Relaxed structures: In0.125Ga0.875As/In0.75Ga0.25As on In0.375Ga0.625As(001)

Each layer is strained to the substrate's lattice, and an alloy is one quasirandom cell.

Bulk In0.125Ga0.875As, strained in its (001) plane (In0.125Ga0.875As), relaxed in r2SCAN+rVV10:
{"group": "C2", "cell": {"a": 11.628, "b": 11.628, "c": 11.206, "beta": 90.0}, "sites": [["As", "2a", 0, 0.2501, 0], ["As", "2a", 0, 0.7385, 0], ["As", "2b", 0, 0.2516, 0.5], ["As", "2b", 0, 0.7501, 0.5], ["As", "4c", 0.001, 0.4991, 0.2523], ["As", "4c", 0.0056, 0.0055, 0.257], ["As", "4c", 0.2441, 0.2452, 0.2594], ["As", "4c", 0.2446, 0.5058, 0.9926], ["As", "4c", 0.2493, 0.4992, 0.4977], ["As", "4c", 0.25, 0.7499, 0.25], ["Ga", "4c", 0.1231, 0.3751, 0.8728], ["Ga", "4c", 0.1233, 0.3749, 0.3771], ["Ga", "4c", 0.1248, 0.1269, 0.6233], ["Ga", "4c", 0.1249, 0.6229, 0.6223], ["Ga", "4c", 0.1251, 0.1272, 0.1279], ["Ga", "4c", 0.1251, 0.6228, 0.1266], ["Ga", "4c", 0.1269, 0.875, 0.3771], ["In", "4c", 0.127, 0.8753, 0.8731]]}

A superlattice of the two layers (48 As, 25 Ga and 23 In atoms), relaxed in r2SCAN:
96
Lattice="8.2222 0 0 0 8.2222 0 0 0 35.2591" pbc="T T T"
In 0.029 8.196 0.642
Ga 0.029 4.143 0.707
Ga 4.085 4.139 0.721
Ga 4.08 8.195 0.715
As 6.171 4.217 2.037
As 2.054 4.118 2.142
As 6.089 8.119 2.089
As 2.129 8.221 2.195
Ga 2.067 2.068 3.545
In 6.157 2.07 3.511
Ga 2.066 6.16 3.548
Ga 6.153 6.157 3.532
As 4.113 6.158 4.931
As 8.219 6.169 4.912
As 0.085 2.054 4.98
As 4.027 2.063 4.998
Ga 0.016 4.125 6.316
Ga 4.099 4.124 6.318
Ga 0.015 8.21 6.321
Ga 4.097 8.209 6.325
As 6.168 0.002 7.686
As 2.068 4.123 7.69
As 6.158 4.11 7.667
As 2.055 8.212 7.709
Ga 2.068 2.068 9.062
Ga 6.157 2.067 9.056
Ga 2.068 6.157 9.057
Ga 6.155 6.156 9.051
As 0 2.13 10.403
As 0.01 6.094 10.38
As 4.101 6.17 10.441
As 4.114 2.05 10.464
Ga 0.018 4.126 11.819
Ga 4.103 4.123 11.822
Ga 4.101 8.206 11.845
In 0.021 8.21 11.896
As 2.062 4.109 13.226
As 6.171 4.189 13.156
As 6.052 8.131 13.298
As 2.18 0.005 13.367
Ga 2.101 2.102 14.684
In 6.142 2.095 14.705
Ga 2.091 6.123 14.666
Ga 6.131 6.113 14.668
As 0.002 6.156 15.981
As 0.117 2.058 16.094
As 4.108 6.044 16.088
As 4.013 2.172 16.197
In 0.029 4.141 17.64
Ga 4.082 4.139 17.632
In 0.034 8.186 17.626
In 4.086 8.189 17.584
As 6.056 4.119 19.069
As 2.168 4.157 19.143
As 6.149 8.216 19.143
As 2.084 8.182 19.218
In 2.125 2.075 20.711
In 6.1 2.075 20.689
In 6.103 6.148 20.709
In 2.128 6.149 20.823
As 8.216 2.067 22.178
As 8.187 6.158 22.246
As 4.121 2.057 22.398
As 4.163 6.167 22.465
Ga 4.135 0.026 23.806
In 8.188 0.029 23.784
Ga 4.137 4.086 23.803
In 8.19 4.085 23.787
As 2.153 0.001 25.217
As 2.148 4.109 25.201
As 6.058 0.098 25.32
As 6.068 4.015 25.304
In 2.103 2.065 26.792
Ga 6.102 2.068 26.787
In 2.118 6.155 26.792
In 6.111 6.158 26.794
As 8.114 2.052 28.182
As 4.205 2.132 28.342
As 0.003 6.176 28.29
As 4.115 6.086 28.451
In 8.191 0.036 29.837
Ga 4.137 4.08 29.829
In 8.194 4.082 29.819
In 4.135 0.029 29.895
As 2.161 4.06 31.257
As 6.058 4.101 31.326
As 2.036 0.04 31.413
As 6.181 0.008 31.482
In 2.094 6.113 32.864
In 2.096 2.105 32.981
In 6.126 2.106 33
In 6.123 6.115 32.977
As 0.039 6.038 34.446
As 0.006 2.187 34.522
As 4.103 2.061 34.648
As 4.063 6.162 34.574
